Relaxed surfaces of La2Lu10Mg9Ta2Ge5Ga4O48 (I-4)

Miller indices refer to the conventional cell with roughly a = 12.2 Å, c = 12.4 Å. A slab's termination, or an adsorbate's site, needn't be the most stable one. Unless it was free, the lattice is the bulk crystal's, which may come from another functional.

A (110) slab (8 Ga, 10 Ge, 4 La, 20 Lu, 18 Mg, 96 O and 4 Ta atoms), relaxed in r2SCAN with the first 91 atoms held:
160
Lattice="10.7181 0 0 -3.4256 10.1559 0 0 0 33.8476" pbc="T T F"
O -0.493 1.725 12.042
O -1.153 7.579 12.207
O 1.609 7.721 12.155
Lu 0.085 5.699 12.633
O 5.347 0.918 12.699
Lu 0.173 9.484 12.715
Ga 7.172 0.677 12.754
O 8.926 4.001 12.763
Ge 7.213 4.43 12.762
O 6.98 9.01 13.035
O 4.19 6.195 13.109
O 4.212 9.093 13.141
O 6.954 6.124 13.164
O 2.781 1.278 13.509
Mg 4.48 2.515 13.688
O 0.777 3.717 13.704
Mg -2.447 7.572 13.838
Mg 2.903 7.575 13.8
Mg 9.814 2.53 13.929
O 6.231 3.665 14.029
O 8.085 1.423 14.207
O 1.485 6.186 14.551
O 1.554 8.941 14.64
O -1.108 8.96 14.596
O -1.225 6.162 14.683
O 3.516 3.992 14.824
Ga 1.801 0.577 14.903
Ge 1.818 4.477 14.903
Lu 5.38 5.769 14.882
Lu 5.504 9.529 14.942
O -0.023 0.962 14.976
O 4.168 7.642 15.435
O 6.928 7.703 15.417
O 4.975 1.764 15.58
O 9.38 3.375 15.744
Ta 5.359 0 15.981
Lu 7.229 2.605 15.981
Ge -1.713 5.078 15.981
Lu 0.063 7.551 15.981
O 7.272 4.889 16.217
O 7.153 0.199 16.382
O 2.263 1.314 16.526
O 1.438 3.949 16.544
Lu 3.624 3.182 17.019
O 4.565 5.364 16.985
Lu 0.101 1.864 17.079
Ga 3.617 6.969 17.058
Ge 7.308 8.232 17.058
O 6.305 9.685 17.137
O -0.841 5.886 17.278
O 0.903 9.408 17.322
O 1.772 6.891 17.365
O -1.685 8.462 17.41
O 5.836 3.038 17.754
O 8.554 1.998 17.932
Mg 6.333 5.03 18.032
Mg 0.886 5.179 18.123
Mg 2.604 0.094 18.162
O 6.92 7.002 18.257
Mg 4.598 10.127 18.273
O 3.969 8.121 18.452
O 3.623 1.82 18.82
O -0.066 3.468 18.797
O 0.885 0.872 18.852
O 2.66 4.415 18.927
Ga 5.421 1.934 19.207
Ge 8.964 3.173 19.199
O 8.011 4.659 19.198
Lu 1.859 8.273 19.246
O 6.233 0.282 19.262
Lu -1.699 6.98 19.329
O 0.478 6.408 19.754
O -0.27 9.07 19.806
O 5.439 5.162 19.919
O 5.375 10.026 20.124
Mg 0 0 20.334
La 1.743 2.427 20.334
Ta 3.646 5.078 20.334
La 5.55 7.729 20.334
O 7.782 8.297 20.544
O 3.153 6.803 20.748
O 5.919 2.501 20.913
O 8.68 2.643 20.861
Lu 7.157 0.621 21.339
Lu 7.244 4.406 21.421
O -1.725 5.996 21.405
Ga 0.1 5.755 21.46
O 1.854 9.079 21.469
Ge 0.142 9.508 21.468
O 3.333 3.932 21.741
O 0.544 1.117 21.816
O 5.968 6.372 7.902
O 5.068 8.869 8.04
O 0.905 0.262 8.153
O 2.704 4.659 8.193
Lu 4.004 7.06 8.43
Lu 7.066 8.164 8.395
Ga -0.034 1.68 8.559
Ge 3.718 3.405 8.672
O 8.917 1.828 8.839
O 5.419 3.367 8.856
O -1.465 8.145 9.078
O 1.698 7.029 9.222
Mg -0.854 9.99 9.285
Mg 8.11 0.058 9.406
O 3.261 1.897 9.393
Mg 1.021 5.143 9.546
Mg 6.215 5.204 9.473
O 0.451 3.087 9.627
O 4.498 5.912 10.183
O 7.216 6.827 10.232
O 3.612 8.627 10.188
O 6.394 9.498 10.279
O 0.986 9.765 10.353
O -0.842 5.321 10.464
Ga -1.671 6.996 10.47
Ge 1.919 8.237 10.467
Lu 9.003 3.143 10.614
Lu 5.374 1.889 10.688
O 7.495 1.295 11.005
O 6.885 3.974 11.056
O 1.855 0.133 11.211
O 1.726 4.926 11.4
La 1.886 2.661 11.688
Mg 3.623 5.1 11.677
La 5.387 7.523 11.673
Ta -3.354 10.151 11.673
O 4.131 3.218 11.796
O 3.281 1.033 21.803
O 0.616 4.027 21.757
O 6.361 6.34 22.33
Mg -0.756 2.647 22.483
O 4.589 8.823 22.497
Mg 8.194 7.437 22.59
Mg 4.476 2.456 22.662
O -0.871 8.722 22.669
O 1.067 6.545 22.791
Mg 2.783 7.632 22.79
O 5.817 1.044 23.244
O 8.447 3.889 23.193
O 8.639 1.167 23.359
Ge 5.794 9.708 23.37
O 5.771 3.816 23.481
Ga 5.204 5.517 23.472
Lu 1.941 0.753 23.623
Lu 1.812 4.44 23.758
O 3.558 5.996 23.753
O 7.313 9.154 23.812
O 2.823 2.587 23.922
O 0.002 3.234 24.236
O -1.762 6.483 24.214
Lu 0.16 7.589 24.439
O 2.209 8.525 24.45
Lu 7.136 2.513 24.608
Ge 5.283 0.072 24.702
Ta -1.247 4.665 24.722
O 0.09 9.974 24.846
O 0.439 5.566 25.258
O 6.196 1.031 25.818
O 8.287 3.868 25.881

A (100) slab (8 Ga, 10 Ge, 4 La, 20 Lu, 18 Mg, 96 O and 4 Ta atoms), relaxed in r2SCAN with the first 100 atoms held:
160
Lattice="12.3123 0 0 0 12.5029 0 0 0 31.0807" pbc="T T F"
O 2.391 6.612 12.093
O 3.601 9.031 12.081
O 10.08 0.38 12.187
O 8.557 2.66 12.202
Mg 3.163 4.656 12.383
Mg 2.966 10.975 12.398
Ta 6.156 0 12.462
Ta 0 3.126 12.462
La 6.156 3.263 12.462
Mg 9.149 4.656 12.541
Lu 0 6.333 12.462
Mg 6.156 6.251 12.462
La 6.156 9.24 12.462
Ge 0 9.377 12.462
Mg 9.347 10.975 12.526
Lu 0 12.422 12.462
O 2.233 0.38 12.737
O 3.755 2.66 12.723
O 9.922 6.612 12.831
O 8.711 9.031 12.844
O 1.232 4.334 13.127
O 11.228 10.542 13.213
O 4.868 11.389 13.164
O 7.352 5.027 13.362
O 0.751 8.212 13.547
O 11.648 1.917 13.694
O 5.257 7.476 13.659
O 6.858 1.113 13.75
Ga 3.043 1.519 13.982
Lu 9.269 1.553 14.037
Ge 9.275 7.806 13.976
Lu 3.144 7.824 14.053
O 3.523 5.293 14.35
O 2.674 10.298 14.339
O 9.606 3.864 14.397
O 8.934 11.735 14.421
O 12.037 5.871 14.695
O 6.417 9.843 14.863
O 0.369 12.143 14.853
O 5.775 3.472 15.017
O 8.044 7.21 15.096
O 10.435 8.456 15.136
O 4.198 0.768 15.24
O 1.935 2.387 15.168
Mg 0.064 7.779 15.428
Lu 1.575 4.699 15.506
Lu 7.747 4.679 15.474
Ga 10.793 4.733 15.506
Mg 6.077 7.847 15.455
Ge 1.514 10.949 15.5
Mg 0.079 1.595 15.626
Ge 4.642 4.697 15.581
Lu 10.722 10.93 15.607
Lu 4.581 10.95 15.575
Ga 7.676 10.984 15.575
Mg 6.092 1.528 15.653
O 1.958 7.019 15.841
O 8.033 2.205 15.945
O 4.222 8.639 15.912
O 10.425 0.958 15.985
O 0.381 9.724 16.063
O 12.052 3.591 16.218
O 5.787 5.891 16.228
O 6.431 12.123 16.386
O 3.482 4.046 16.741
O 9.535 5.484 16.66
O 8.862 10.116 16.684
O 2.633 11.545 16.731
Lu 3.012 1.573 17.028
Lu 9.2 7.804 17.043
Ge 9.194 1.554 17.105
Ga 3.113 7.77 17.099
O 11.61 7.365 17.33
O 0.899 1.224 17.422
O 6.821 8.169 17.387
O 5.406 1.961 17.534
O 11.116 11.278 17.719
O 7.241 4.291 17.868
O 1.288 5.138 17.917
O 4.924 10.585 17.954
O 8.547 0.36 18.249
O 9.757 2.779 18.237
O 3.924 6.632 18.343
O 2.401 8.912 18.358
Mg 9.319 10.908 18.54
Mg 0 0 18.618
Lu 6.156 0.081 18.618
La 0 2.988 18.618
Ge 6.156 3.126 18.618
Mg 9.122 4.724 18.554
Lu 6.156 6.17 18.618
Ta 0 6.251 18.618
Ta 6.156 9.377 18.618
La 0 9.515 18.618
Mg 3.19 4.724 18.683
Mg 2.993 10.908 18.697
O 8.389 6.632 18.893
O 9.912 8.912 18.879
O 3.765 0.36 18.987
O 2.555 2.779 19
O 8.972 4.937 8.022
Ga 9.234 6.748 8.045
O 3.094 5.495 8.494
O 0.238 3.868 8.579
O 10.911 6.916 8.595
O 6.321 5.738 8.688
O 8.284 8.022 8.825
O 4.089 2.181 9.224
Ge 4.843 0.527 9.346
Ge 7.655 4.739 9.306
Ga 1.65 4.785 9.287
Mg 6.472 7.486 9.291
Lu 4.548 4.33 9.458
Lu 11.026 4.771 9.456
Mg 0.036 7.674 9.617
O 6.777 3.38 9.791
O 0.363 5.949 10.284
O 3.519 12.261 10.314
O 8.802 5.498 10.528
O 2.55 3.859 10.624
Lu 2.773 1.717 10.962
Lu 9.105 7.624 10.985
O 5.652 1.103 11.082
O 6.968 7.538 11.136
O 0.56 1.851 11.244
O 11.457 8.342 11.232
O 5.005 5.014 11.473
O 11.088 4.341 11.706
O 0.99 10.582 11.671
O 7.392 11.273 11.833
O 11.076 5.021 19.248
O 5.166 4.33 19.41
O 7.38 10.593 19.375
O 1.151 11.265 19.608
O 7.011 2.09 19.849
O 5.596 8.103 19.837
O 11.501 1.287 19.944
O 0.504 7.354 19.998
Lu 9.364 1.372 20.096
Lu 3.383 7.968 20.118
O 3.606 10.111 20.456
O 9.667 11.749 20.553
O 2.637 6.009 20.767
O 5.793 12.2 20.796
O 11.691 9.631 21.289
Mg 6.12 1.423 21.463
Lu 1.608 10.581 21.623
Lu 7.443 11.022 21.624
Ge 1.313 6.778 21.735
Mg 11.996 1.235 21.789
Ga 4.506 11.036 21.794
Ge 10.814 10.99 21.775
O 2.067 8.432 21.857
O 10.184 1.771 22.256
O 12.147 11.99 22.393
O 7.557 0.665 22.485
O 5.919 10.119 22.502
O 3.062 11.746 22.586
Ga 9.234 0.497 23.036
O 9.496 11.189 23.059

A (101) slab (8 Ga, 10 Ge, 4 La, 20 Lu, 18 Mg, 96 O and 4 Ta atoms), relaxed in r2SCAN with the first 92 atoms held:
160
Lattice="10.7181 0 0 3.6462 10.0788 0 0 0 33.863" pbc="T T F"
O 7.594 9.543 12.119
O 10.354 9.558 12.058
O 7.615 6.805 12.198
O 10.379 6.817 12.287
Ge 7.087 1.163 12.428
O 8.813 1.583 12.406
O 5.154 4.715 12.423
Mg 7.072 4.962 12.416
Lu 3.511 6.143 12.386
Lu 14.207 9.968 12.473
O 4.911 8.046 12.932
O 12.918 8.147 13.019
O 10.227 3.959 13.089
O 3.748 2.311 13.225
Ga 3.396 0.527 13.519
Lu 1.639 3.074 13.495
Ge 10.639 5.616 13.548
Lu 8.806 8.121 13.459
O 1.552 0.753 13.74
O 12.351 5.4 13.918
O 6.699 1.579 14.094
O 7.561 4.207 14.128
La 5.329 3.739 14.513
O 9.656 0.172 14.565
O 4.202 6.07 14.638
Ge 5.244 7.489 14.585
Ge 12.431 8.722 14.609
Lu 8.798 2.494 14.653
O 9.657 6.325 14.846
O 10.697 8.831 14.892
O 7.99 9.734 14.869
O 6.941 7.176 14.965
O 10.976 2.573 15.362
O 2.932 3.631 15.521
Mg 0.665 0.545 15.601
Mg 6.112 0.391 15.685
Mg 7.906 5.451 15.668
Mg 2.521 5.666 15.776
O 4.864 8.64 15.868
O 12.806 7.66 15.962
O 5.218 2.088 16.521
O 8.772 3.792 16.55
O 7.79 1.212 16.593
O 6.206 4.673 16.647
O 2.439 0.854 16.666
Lu 10.655 7.476 16.746
Ta 3.426 2.404 16.802
Ga 10.597 3.718 16.785
Lu 7.049 8.664 16.77
O 11.51 5.349 16.873
O 8.4 6.706 17.27
O 9.262 9.226 17.265
O 10.432 0.265 17.418
O 3.403 5.781 17.659
Ge 8.743 0.464 17.876
Lu 7.024 3.004 17.931
Lu 3.527 8.052 17.939
Ga 5.227 5.523 17.955
O 5.689 7.297 18.135
O 11.979 8.856 18.253
O 3.113 3.042 18.501
O 11.063 3.175 18.483
O 7.049 9.533 18.855
Lu 12.355 4.951 19.014
Ta 8.785 6.164 18.996
O 10.579 6.611 19.025
Ga 8.847 9.925 18.951
La 1.522 1.068 19.092
O 8.46 1.632 19.171
O 5.698 1.606 19.32
O 5.743 4.366 19.331
O 8.406 4.393 19.37
O 4.31 9.083 19.689
O 13.156 6.925 19.985
Mg 6.03 8.095 20.013
Mg 4.404 3.011 20.148
Mg 9.754 2.98 20.126
Mg 11.449 8.13 20.176
O 7.754 6.945 20.317
O 9.658 9.14 20.406
O 3.062 4.441 20.831
O 11.019 4.426 20.892
O 11.041 1.688 20.971
O 3.087 1.7 21.059
Lu 6.937 1.026 21.159
Lu 6.914 4.851 21.246
Ge 3.441 6.125 21.201
O 5.166 6.545 21.179
O 12.226 9.677 21.196
Mg 14.144 9.924 21.189
O 8.336 2.929 21.704
O 5.626 3.03 21.792
O 4.174 6.417 8.094
O 14.009 9.956 8.361
O 6.926 5.214 8.698
O 6.984 0.88 8.963
O 2.071 1.938 9.009
Ge 5.244 5.544 9.137
Ga 8.722 0.424 9.173
Lu 3.581 8.029 9.393
O 9.547 2.072 9.505
Lu 6.942 3.069 9.516
O 4.9 3.865 9.631
Ta 0.674 1.137 9.699
O 7.614 8.356 9.742
O 10.259 8.092 9.815
O 10.587 4.639 10.046
La 8.775 6.272 9.988
Lu 9.112 9.776 10.181
Ga 12.228 5.007 10.432
O 5.023 6.695 10.541
O 4.838 9.496 10.546
O 12.938 6.679 10.582
O 12.875 9.424 10.628
O 7.993 4.082 10.981
Mg 9.712 3.151 11.236
O 5.989 1.954 11.271
Mg 11.59 8.082 11.333
Mg 6.309 8.173 11.31
Mg 4.313 3.199 11.417
O 11.312 1.878 11.507
O 2.543 4.175 11.665
O 6.541 8.92 21.88
O 10.816 7.329 22.088
Lu 8.686 7.985 22.118
Lu 1.533 3.015 22.168
Ge 3.414 0.502 22.276
Ga 10.481 5.505 22.261
O 8.65 5.727 22.459
O 5.095 0.168 22.725
O 3.134 6.58 22.906
O 3.801 9.235 22.991
Lu 5.215 7.593 23.263
Ge 8.712 2.411 23.365
Ge 5.132 3.616 23.422
La 12.301 8.712 23.353
O 7.654 0.981 23.513
O 6.048 5.158 23.471
O 2.448 1.186 23.566
O 10.416 2.031 23.638
O 3.381 3.778 23.559
O 11.427 4.624 23.568
O 7.541 7.554 24.132
Mg 7.992 5.508 24.348
Mg 0.799 0.421 24.43
Mg 2.385 5.349 24.39
Mg 5.88 0.65 24.588
O 8.53 3.606 24.618
O 5.353 2.541 24.764
O 10.253 8.843 25.014
O 5.278 8.734 25.108
O 12.373 7.04 25.289
Ga 7.045 8.925 25.261
Lu 3.073 2.326 25.45
Lu 10.786 3.525 25.389
O 9.596 5.809 25.711
O 4.229 0.308 25.759
O 1.078 1.709 25.855
O 2.053 4.158 25.892
Ta 10.675 7.286 25.898

A (001) slab (8 Ga, 10 Ge, 4 La, 20 Lu, 18 Mg, 96 O and 4 Ta atoms), relaxed in r2SCAN with the first 84 atoms held:
160
Lattice="12.3123 0 0 0 12.3123 0 0 0 30.5162" pbc="T T F"
Lu 6.156 0 12.073
Mg 0 0 12.154
Lu 0 6.156 12.235
Ta 6.156 6.156 12.154
O 6.431 2.233 12.534
O 0.369 3.765 12.514
O 11.943 8.547 12.514
O 5.881 10.08 12.534
O 8.934 4.198 12.922
O 3.379 8.114 12.922
O 2.633 1.888 13.112
O 9.679 10.425 13.112
O 4.868 5.454 13.267
O 7.444 6.858 13.267
O 11.116 0.899 13.378
O 1.196 11.413 13.378
Mg 9.319 0.079 13.749
Lu 4.581 3.043 13.707
Ga 7.676 3.043 13.673
Lu 10.722 3.012 13.727
Ge 1.514 3.118 13.708
Mg 9.347 6.092 13.682
Mg 2.966 6.22 13.682
Ge 10.798 9.194 13.708
Lu 1.591 9.3 13.727
Ga 4.637 9.269 13.673
Lu 7.731 9.269 13.707
Mg 2.993 12.233 13.749
O 4.924 0.665 14.071
O 11.228 5.406 14.115
O 1.085 6.907 14.115
O 7.388 11.648 14.071
O 2.674 4.279 14.359
O 9.639 8.033 14.359
O 8.862 1.935 14.541
O 3.45 10.378 14.541
O 6.417 3.755 14.814
O 5.896 8.557 14.814
O 0.381 2.555 14.933
O 11.931 9.757 14.933
La 0 0 15.142
Ta 6.156 0 15.28
Ge 0 6.156 15.28
La 6.156 6.156 15.417
O 8.711 5.775 15.626
O 3.601 6.538 15.626
O 2.401 0.261 15.745
O 9.912 12.052 15.745
O 4.222 2.706 16.018
O 8.091 9.606 16.018
O 10.435 3.482 16.2
O 1.877 8.83 16.2
O 0.751 5.071 16.445
O 11.562 7.241 16.445
O 6.821 1.232 16.488
O 5.492 11.081 16.488
Mg 6.077 3.163 16.81
Lu 3.144 4.566 16.833
Lu 9.168 7.747 16.833
Mg 6.235 9.149 16.81
Ga 3.113 1.52 16.887
Lu 9.2 1.575 16.853
Mg 0.064 3.19 16.878
Ge 9.275 4.642 16.851
Ge 3.038 7.67 16.851
Mg 12.248 9.122 16.878
Lu 3.113 10.737 16.853
Ga 9.2 10.793 16.887
O 5.257 4.96 17.181
O 7.056 7.352 17.181
O 11.61 1.288 17.292
O 0.702 11.024 17.292
O 8.044 3.523 17.447
O 4.269 8.789 17.447
O 1.958 2.778 17.638
O 10.354 9.535 17.638
O 3.924 0.275 18.025
O 9.922 5.787 18.045
O 2.391 6.525 18.045
O 8.389 12.037 18.025
Lu 0 6.156 18.324
Ta 0 0 18.405
Mg 6.156 6.156 18.405
Lu 6.156 0 18.487
O 0.201 6.686 7.544
O 2.676 5.916 9.031
Ta 0.833 6.218 9.1
La 0.135 12.251 9.066
O 2.724 12.176 9.366
O 10.067 0.304 9.488
O 8.621 6.346 9.507
O 10.342 9.011 9.829
O 7.963 2.6 9.934
O 1.938 3.354 9.943
O 3.89 9.511 10.123
O 5.764 11.456 10.078
O 11.92 5.127 10.168
Ge 3.982 11.228 10.191
O 1.034 7.744 10.252
Ge 9.208 1.527 10.485
Ga 3.184 4.6 10.539
Ga 9.204 7.708 10.468
Mg 0.077 3.236 10.649
O 4.694 5.628 10.611
Mg 12.045 9.038 10.622
O 0.587 1.221 10.734
Lu 9.186 4.745 10.707
Lu 3.466 7.41 10.714
Mg 6.144 9.454 10.702
Lu 2.768 1.612 10.847
Mg 6.24 3.202 10.788
Lu 9.581 10.747 10.81
O 11.88 10.973 10.779
O 10.427 2.716 11.015
O 4.309 3.028 11.23
O 8.096 9.19 11.182
O 7.11 4.822 11.292
O 5.633 7.739 11.313
O 8.51 0.305 11.66
O 2.217 5.788 11.787
O 10.091 6.539 11.798
O 3.875 12.13 11.767
O 11.854 3.92 18.656
O 0.209 8.264 18.832
O 6.598 9.512 18.985
O 5.918 2.081 19.148
O 2.699 10.356 19.082
O 9.419 1.914 19.242
O 9.131 7.936 19.269
O 1.312 0.741 19.41
O 10.885 11.661 19.358
O 7.245 5.308 19.67
Mg 3.067 0.048 19.767
Lu 7.766 3.249 19.835
Mg 9.026 6.057 19.837
Lu 10.822 9.522 19.815
Lu 1.365 3.095 19.913
O 4.873 6.776 19.876
Mg 9.074 12.218 19.89
Ga 10.746 3.149 19.991
O 1.505 5.197 19.969
Mg 2.874 6.509 19.966
Ga 1.462 9.24 20.013
Lu 4.536 9.278 19.979
O 4.818 11.528 20.037
Ge 7.863 8.949 20.119
O 7.251 0.115 20.493
O 3.385 2.129 20.472
O 9.476 4.333 20.618
O 8.932 10.234 20.625
O 2.804 8.249 20.75
Ge 5.076 2.166 20.821
O 0.168 10.021 20.93
O 12.043 2.472 20.995
O 7.437 7.682 21.26
O 6.018 3.541 21.378
Ge 5.948 11.689 21.425
La 6.074 5.961 21.551
O 5.813 10.026 21.841
O 5.287 0.894 22.088
